Relaxed surfaces of Na2MnO2 (C2/c)

Miller indices refer to the conventional cell with roughly a = 12.5 Å, b = 11.8 Å, c = 6.1 Å, beta = 118.7°. A slab's termination, or an adsorbate's site, needn't be the most stable one. Unless it was free, the lattice is the bulk crystal's, which may come from another functional.

A (100) slab with CH3 added as an adsorbate (1 C, 3 H, 12 Mn, 24 Na and 24 O atoms, net moment 1 μB), relaxed in r2SCAN with the first 42 atoms held:
64
Lattice="6.0716 0 0 0 11.8646 0 0 0 24.9053" pbc="T T F"
Na 5.843 2.594 6.199
Na 2.788 9.257 6.189
Mn 2.95 0.849 6.354
Mn 5.949 11.037 6.383
O 1.033 0.724 6.694
O 4.035 11.119 6.748
O 3.737 2.41 7.188
Na 2.408 5.193 7.175
Na 5.443 6.665 7.178
O 0.694 9.465 7.196
O 0.196 4.487 7.449
O 3.228 7.372 7.446
Na 1.658 2.571 8.49
Mn 4.716 3.77 8.459
Mn 1.679 8.093 8.458
Na 4.688 9.278 8.488
Na 1.754 11.118 8.55
Na 4.711 0.736 8.613
O 3.151 4.434 9.534
Na 0.953 5.176 9.547
O 0.115 7.424 9.523
Na 3.986 6.682 9.553
O 5.734 2.501 9.727
O 2.701 9.35 9.734
O 2.348 0.619 10.325
O 5.364 11.253 10.373
Na 3.629 2.362 10.697
Na 0.593 9.516 10.682
Mn 0.443 0.987 10.832
Mn 3.457 10.866 10.849
Mn 3.02 4.945 11.574
Mn 0.006 6.931 11.556
Na 5.906 3.571 11.708
Na 2.87 8.281 11.724
O 4.171 6.544 12.033
O 1.115 5.313 12.08
O 3.8 3.431 12.678
O 0.762 8.447 12.671
Na 2.51 0.756 12.858
O 0.313 1.499 12.871
O 3.348 10.373 12.882
Na 5.549 11.115 12.852
Na 4.873 5.204 13.759
Na 1.707 6.652 13.809
Na 4.827 8.495 13.919
Mn 4.848 2.217 13.961
Na 1.821 3.403 13.969
Mn 1.782 9.682 13.965
O 3.317 1.45 14.971
O 0.231 10.393 14.976
Na 1.102 0.691 15.241
O 5.837 3.692 15.236
O 2.724 8.26 15.193
Na 4.124 11.15 15.236
O 2.354 5.079 15.642
O 5.394 6.582 15.594
Mn 3.482 6.672 15.991
Mn 0.522 5.211 16.129
Na 3.73 3.339 16.248
Na 0.631 8.458 16.247
C 0.862 5.975 18.017
H 1.575 6.813 18.058
H 6.004 6.306 18.492
H 1.3 5.188 18.643

A (100) slab (12 Mn, 24 Na and 24 O atoms), relaxed in r2SCAN with the first 42 atoms held:
60
Lattice="6.0716 0 0 0 11.8646 0 0 0 24.9053" pbc="T T F"
Na 5.843 2.594 6.199
Na 2.788 9.257 6.189
Mn 2.95 0.849 6.354
Mn 5.949 11.037 6.383
O 1.033 0.724 6.694
O 4.035 11.119 6.748
O 3.737 2.41 7.188
Na 2.408 5.193 7.175
Na 5.443 6.665 7.178
O 0.694 9.465 7.196
O 0.196 4.487 7.449
O 3.228 7.372 7.446
Na 1.658 2.571 8.49
Mn 4.716 3.77 8.459
Mn 1.679 8.093 8.458
Na 4.688 9.278 8.488
Na 1.754 11.118 8.55
Na 4.711 0.736 8.613
O 3.151 4.434 9.534
Na 0.953 5.176 9.547
O 0.115 7.424 9.523
Na 3.986 6.682 9.553
O 5.734 2.501 9.727
O 2.701 9.35 9.734
O 2.348 0.619 10.325
O 5.364 11.253 10.373
Na 3.629 2.362 10.697
Na 0.593 9.516 10.682
Mn 0.443 0.987 10.832
Mn 3.457 10.866 10.849
Mn 3.02 4.945 11.574
Mn 0.006 6.931 11.556
Na 5.906 3.571 11.708
Na 2.87 8.281 11.724
O 4.171 6.544 12.033
O 1.115 5.313 12.08
O 3.8 3.431 12.678
O 0.762 8.447 12.671
Na 2.51 0.756 12.858
O 0.313 1.499 12.871
O 3.348 10.373 12.882
Na 5.549 11.115 12.852
Na 4.837 5.196 13.785
Mn 4.82 2.165 13.946
Na 1.807 3.362 13.916
Na 1.709 6.68 13.855
Na 4.845 8.52 13.912
Mn 1.785 9.703 13.948
O 3.268 1.445 14.956
O 0.235 10.424 14.958
Na 1.054 0.742 15.231
O 5.803 3.52 15.217
O 2.768 8.329 15.215
Na 4.092 11.134 15.225
O 2.432 5.209 15.711
O 5.502 6.673 15.658
Mn 3.588 6.756 16.023
Mn 0.516 5.083 16.055
Na 3.695 3.338 16.211
Na 0.668 8.539 16.212

A (100) slab (12 Mn, 24 Na and 24 O atoms), relaxed in HSE06+D4 with the first 42 atoms held:
60
Lattice="6.0716 0 0 0 11.8646 0 0 0 24.9053" pbc="T T F"
Na 5.843 2.594 6.199
Na 2.788 9.257 6.189
Mn 2.95 0.849 6.354
Mn 5.949 11.037 6.383
O 1.033 0.724 6.694
O 4.035 11.119 6.748
O 3.737 2.41 7.188
Na 2.408 5.193 7.175
Na 5.443 6.665 7.178
O 0.694 9.465 7.196
O 0.196 4.487 7.449
O 3.228 7.372 7.446
Na 1.658 2.571 8.49
Mn 4.716 3.77 8.459
Mn 1.679 8.093 8.458
Na 4.688 9.278 8.488
Na 1.754 11.118 8.55
Na 4.711 0.736 8.613
O 3.151 4.434 9.534
Na 0.953 5.176 9.547
O 0.115 7.424 9.523
Na 3.986 6.682 9.553
O 5.734 2.501 9.727
O 2.701 9.35 9.734
O 2.348 0.619 10.325
O 5.364 11.253 10.373
Na 3.629 2.362 10.697
Na 0.593 9.516 10.682
Mn 0.443 0.987 10.832
Mn 3.457 10.866 10.849
Mn 3.02 4.945 11.574
Mn 0.006 6.931 11.556
Na 5.906 3.571 11.708
Na 2.87 8.281 11.724
O 4.171 6.544 12.033
O 1.115 5.313 12.08
O 3.8 3.431 12.678
O 0.762 8.447 12.671
Na 2.51 0.756 12.858
O 0.313 1.499 12.871
O 3.348 10.373 12.882
Na 5.549 11.115 12.852
Na 4.817 5.193 13.807
Na 1.809 3.325 13.899
Na 1.714 6.684 13.859
Na 4.848 8.55 13.903
Mn 4.816 2.182 13.952
Mn 1.779 9.688 13.953
O 3.261 1.405 14.964
O 0.227 10.463 14.968
Na 1.05 0.751 15.234
O 2.772 8.371 15.25
Na 4.088 11.123 15.23
O 5.808 3.483 15.26
O 5.541 6.671 15.705
O 2.488 5.199 15.75
Mn 0.557 5.052 16.043
Mn 3.609 6.798 16.019
Na 3.685 3.292 16.206
Na 0.658 8.577 16.211

A (100) slab with CH3 added as an adsorbate (1 C, 3 H, 12 Mn, 24 Na and 24 O atoms, net moment 1 μB), relaxed in HSE06+D4 with the first 42 atoms held:
64
Lattice="6.0716 0 0 0 11.8646 0 0 0 24.9053" pbc="T T F"
Na 5.843 2.594 6.199
Na 2.788 9.257 6.189
Mn 2.95 0.849 6.354
Mn 5.949 11.037 6.383
O 1.033 0.724 6.694
O 4.035 11.119 6.748
O 3.737 2.41 7.188
Na 2.408 5.193 7.175
Na 5.443 6.665 7.178
O 0.694 9.465 7.196
O 0.196 4.487 7.449
O 3.228 7.372 7.446
Na 1.658 2.571 8.49
Mn 4.716 3.77 8.459
Mn 1.679 8.093 8.458
Na 4.688 9.278 8.488
Na 1.754 11.118 8.55
Na 4.711 0.736 8.613
O 3.151 4.434 9.534
Na 0.953 5.176 9.547
O 0.115 7.424 9.523
Na 3.986 6.682 9.553
O 5.734 2.501 9.727
O 2.701 9.35 9.734
O 2.348 0.619 10.325
O 5.364 11.253 10.373
Na 3.629 2.362 10.697
Na 0.593 9.516 10.682
Mn 0.443 0.987 10.832
Mn 3.457 10.866 10.849
Mn 3.02 4.945 11.574
Mn 0.006 6.931 11.556
Na 5.906 3.571 11.708
Na 2.87 8.281 11.724
O 4.171 6.544 12.033
O 1.115 5.313 12.08
O 3.8 3.431 12.678
O 0.762 8.447 12.671
Na 2.51 0.756 12.858
O 0.313 1.499 12.871
O 3.348 10.373 12.882
Na 5.549 11.115 12.852
Na 4.884 5.205 13.764
Na 1.701 6.649 13.812
Na 4.82 8.512 13.901
Mn 4.85 2.245 13.968
Na 1.825 3.396 13.965
Mn 1.783 9.651 13.975
O 3.324 1.412 14.983
O 0.233 10.433 14.987
Na 1.118 0.691 15.244
O 2.713 8.259 15.224
Na 4.137 11.153 15.238
O 5.842 3.684 15.256
O 2.369 5.046 15.647
O 5.413 6.555 15.636
Mn 3.484 6.667 16
Mn 0.549 5.186 16.145
Na 0.599 8.485 16.235
Na 3.716 3.295 16.253
C 0.924 5.94 18.032
H 1.571 6.83 18.048
H 6.066 6.208 18.546
H 1.44 5.186 18.637
